Relaxed structures: ZrNb3O6

In ZrNb3O6, one Zr atom in 4 was replaced by Sc or V. All runs used one cell of 40 atoms, in which the atoms and the lattice relaxed.

ZrNb3O6 (R-3), relaxed in r2SCAN:
{"group": "R-3", "cell": {"a": 8.179, "c": 14.56}, "sites": [["Nb", "18f", 0.0217, 0.8123, 0.4224], ["O", "18f", 0.0219, 0.8176, 0.6722], ["O", "18f", 0.08, 0.5769, 0.8301], ["Zr", "6c", 0, 0, 0.2232]]}

ZrNb3O6 (R-3), relaxed in r2SCAN+D3(BJ):
{"group": "R-3", "cell": {"a": 8.154, "c": 14.506}, "sites": [["Nb", "18f", 0.0224, 0.8125, 0.4222], ["O", "18f", 0.023, 0.8175, 0.6725], ["O", "18f", 0.0802, 0.5784, 0.8298], ["Zr", "6c", 0, 0, 0.2228]]}

Sc substituting for Zr in ZrNb3O6 (R-3), 1 in 4, spin-polarized, relaxed in r2SCAN:
{"group": "R3", "cell": {"a": 8.18, "c": 28.919}, "sites": [["Nb", "9b", 0.0201, 0.8109, 0.7881], ["Nb", "9b", 0.0213, 0.8116, 0.29], ["Nb", "9b", 0.1414, 0.4485, 0.3776], ["Nb", "9b", 0.1465, 0.457, 0.8781], ["O", "9b", 0.022, 0.8177, 0.1638], ["O", "9b", 0.0232, 0.8201, 0.6639], ["O", "9b", 0.0779, 0.5748, 0.0847], ["O", "9b", 0.08, 0.5781, 0.5852], ["O", "9b", 0.1494, 0.4597, 0.003], ["O", "9b", 0.1505, 0.4626, 0.5027], ["O", "9b", 0.1684, 0.414, 0.7479], ["O", "9b", 0.1691, 0.4123, 0.2485], ["Sc", "3a", 0, 0, 0.3889], ["Zr", "3a", 0, 0, 0.1114], ["Zr", "3a", 0, 0, 0.6107], ["Zr", "3a", 0, 0, 0.8884]]}

Sc substituting for Zr in ZrNb3O6 (R-3), 1 in 4, spin-polarized, relaxed in PBEsol:
{"group": "R3", "cell": {"a": 8.13, "c": 28.747}, "sites": [["Nb", "9b", 0.0215, 0.8102, 0.7885], ["Nb", "9b", 0.0242, 0.8114, 0.2902], ["Nb", "9b", 0.1434, 0.4499, 0.3775], ["Nb", "9b", 0.1466, 0.4547, 0.8781], ["O", "9b", 0.0248, 0.8182, 0.1641], ["O", "9b", 0.0249, 0.8186, 0.6635], ["O", "9b", 0.0777, 0.5781, 0.0845], ["O", "9b", 0.0804, 0.5825, 0.5854], ["O", "9b", 0.1501, 0.4609, 0.5029], ["O", "9b", 0.1503, 0.4584, 0.0026], ["O", "9b", 0.1655, 0.4129, 0.2482], ["O", "9b", 0.1668, 0.4139, 0.7479], ["Sc", "3a", 0, 0, 0.3886], ["Zr", "3a", 0, 0, 0.1115], ["Zr", "3a", 0, 0, 0.6111], ["Zr", "3a", 0, 0, 0.8884]]}

Sc substituting for Zr in ZrNb3O6 (R-3), 1 in 4, spin-polarized, relaxed in r2SCAN+D3(BJ):
{"group": "R3", "cell": {"a": 8.155, "c": 28.812}, "sites": [["Nb", "9b", 0.0237, 0.2103, 0.7886], ["Nb", "9b", 0.0267, 0.2185, 0.2892], ["Nb", "9b", 0.1442, 0.6872, 0.8784], ["Nb", "9b", 0.1451, 0.6888, 0.3765], ["O", "9b", 0.0221, 0.2051, 0.1638], ["O", "9b", 0.0242, 0.2081, 0.6636], ["O", "9b", 0.0792, 0.501, 0.0851], ["O", "9b", 0.081, 0.5009, 0.5857], ["O", "9b", 0.151, 0.6899, 0.5029], ["O", "9b", 0.1533, 0.6909, 0.003], ["O", "9b", 0.1671, 0.7534, 0.7479], ["O", "9b", 0.1689, 0.7572, 0.2485], ["Sc", "3a", 0, 0, 0.6109], ["Zr", "3a", 0, 0, 0.1113], ["Zr", "3a", 0, 0, 0.3896], ["Zr", "3a", 0, 0, 0.8888]]}

Sc substituting for Zr in ZrNb3O6 (R-3), 1 in 4, spin-polarized, relaxed in HSE06:
{"group": "R3", "cell": {"a": 8.156, "c": 28.819}, "sites": [["Nb", "9b", 0.0199, 0.8114, 0.788], ["Nb", "9b", 0.0203, 0.8122, 0.2898], ["Nb", "9b", 0.1411, 0.4483, 0.3777], ["Nb", "9b", 0.1464, 0.4578, 0.8782], ["O", "9b", 0.0206, 0.8175, 0.1638], ["O", "9b", 0.022, 0.8206, 0.6642], ["O", "9b", 0.0771, 0.5725, 0.0848], ["O", "9b", 0.0794, 0.5752, 0.5851], ["O", "9b", 0.1486, 0.4606, 0.003], ["O", "9b", 0.1508, 0.4637, 0.5026], ["O", "9b", 0.1694, 0.4135, 0.7479], ["O", "9b", 0.1714, 0.4118, 0.2486], ["Sc", "3a", 0, 0, 0.3888], ["Zr", "3a", 0, 0, 0.1116], ["Zr", "3a", 0, 0, 0.6108], ["Zr", "3a", 0, 0, 0.8883]]}

V substituting for Zr in ZrNb3O6 (R-3), 1 in 4, spin-polarized, relaxed in r2SCAN:
{"group": "R3", "cell": {"a": 8.132, "c": 28.896}, "sites": [["Nb", "9b", 0.025, 0.2119, 0.7886], ["Nb", "9b", 0.0261, 0.2169, 0.2885], ["Nb", "9b", 0.135, 0.6811, 0.8784], ["Nb", "9b", 0.1459, 0.6906, 0.3764], ["O", "9b", 0.0189, 0.2028, 0.1643], ["O", "9b", 0.0275, 0.2057, 0.6627], ["O", "9b", 0.0797, 0.4973, 0.0847], ["O", "9b", 0.081, 0.5049, 0.5855], ["O", "9b", 0.1514, 0.6898, 0.0028], ["O", "9b", 0.1518, 0.6929, 0.5027], ["O", "9b", 0.1645, 0.7505, 0.748], ["O", "9b", 0.1702, 0.7491, 0.2498], ["V", "3a", 0, 0, 0.6133], ["Zr", "3a", 0, 0, 0.1114], ["Zr", "3a", 0, 0, 0.3884], ["Zr", "3a", 0, 0, 0.8888]]}

V substituting for Zr in ZrNb3O6 (R-3), 1 in 4, spin-polarized, relaxed in PBEsol:
{"group": "R3", "cell": {"a": 8.053, "c": 28.86}, "sites": [["Nb", "9b", 0.0155, 0.8028, 0.788], ["Nb", "9b", 0.0256, 0.812, 0.2902], ["Nb", "9b", 0.1424, 0.449, 0.3778], ["Nb", "9b", 0.1472, 0.4538, 0.8781], ["O", "9b", 0.0259, 0.8176, 0.664], ["O", "9b", 0.0279, 0.8172, 0.1643], ["O", "9b", 0.0788, 0.8396, 0.4165], ["O", "9b", 0.0803, 0.8285, 0.9188], ["O", "9b", 0.1477, 0.4617, 0.5018], ["O", "9b", 0.1579, 0.4619, 0.0046], ["O", "9b", 0.1604, 0.4134, 0.2489], ["O", "9b", 0.17, 0.415, 0.7477], ["V", "3a", 0, 0, 0.3861], ["Zr", "3a", 0, 0, 0.1122], ["Zr", "3a", 0, 0, 0.6122], ["Zr", "3a", 0, 0, 0.8875]]}

V substituting for Zr in ZrNb3O6 (R-3), 1 in 4, spin-polarized, relaxed in r2SCAN+D3(BJ):
{"group": "R3", "cell": {"a": 8.103, "c": 28.804}, "sites": [["Nb", "9b", 0.0145, 0.8011, 0.7883], ["Nb", "9b", 0.0246, 0.8129, 0.2903], ["Nb", "9b", 0.1429, 0.4497, 0.3781], ["Nb", "9b", 0.1466, 0.4541, 0.878], ["O", "9b", 0.0241, 0.8178, 0.6638], ["O", "9b", 0.0276, 0.8182, 0.1638], ["O", "9b", 0.0809, 0.8365, 0.417], ["O", "9b", 0.081, 0.5846, 0.5855], ["O", "9b", 0.1491, 0.4628, 0.5024], ["O", "9b", 0.155, 0.4599, 0.0041], ["O", "9b", 0.1625, 0.4133, 0.2485], ["O", "9b", 0.1709, 0.4146, 0.7476], ["V", "3a", 0, 0, 0.3867], ["Zr", "3a", 0, 0, 0.111], ["Zr", "3a", 0, 0, 0.6115], ["Zr", "3a", 0, 0, 0.8888]]}

V substituting for Zr in ZrNb3O6 (R-3), 1 in 4, spin-polarized, relaxed in HSE06:
{"group": "R3", "cell": {"a": 8.116, "c": 28.788}, "sites": [["Nb", "9b", 0.0229, 0.2103, 0.7885], ["Nb", "9b", 0.026, 0.214, 0.288], ["Nb", "9b", 0.1331, 0.6818, 0.8782], ["Nb", "9b", 0.147, 0.6892, 0.3767], ["O", "9b", 0.0191, 0.2008, 0.1647], ["O", "9b", 0.0247, 0.2051, 0.6629], ["O", "9b", 0.0791, 0.5011, 0.0846], ["O", "9b", 0.0803, 0.5066, 0.5855], ["O", "9b", 0.1511, 0.6886, 0.0024], ["O", "9b", 0.1514, 0.6912, 0.5032], ["O", "9b", 0.1677, 0.7549, 0.7483], ["O", "9b", 0.1692, 0.7509, 0.2497], ["V", "3a", 0, 0, 0.6141], ["Zr", "3a", 0, 0, 0.1111], ["Zr", "3a", 0, 0, 0.3879], ["Zr", "3a", 0, 0, 0.889]]}
